Relaxed surfaces of C6Te5In4 (R3m)

Miller indices refer to the conventional cell with roughly a = 4.3 Å, c = 70.6 Å. A slab's termination, or an adsorbate's site, needn't be the most stable one. Unless it was free, the lattice is the bulk crystal's, which may come from another functional.

A (0001) slab (6 C, 4 In and 5 Te atoms), relaxed in r2SCAN+rVV10 with the first 5 atoms held:
15
Lattice="4.269 0 0 -2.1345 3.697 0 0 0 34.2736" pbc="T T F"
In 2.134 1.232 13.074
Te 0 0 14.568
Te 0 2.465 17.893
In 0 0 19.293
In 0 0 22.07
Te 0 0 7.161
In 0 2.465 8.548
Te 0 2.465 11.266
Te 0 2.465 23.474
C 1.423 0 27.103
C 2.846 0 27.103
C -0.712 1.232 27.103
C 0.712 1.232 27.103
C -1.423 2.465 27.103
C 1.423 2.465 27.103
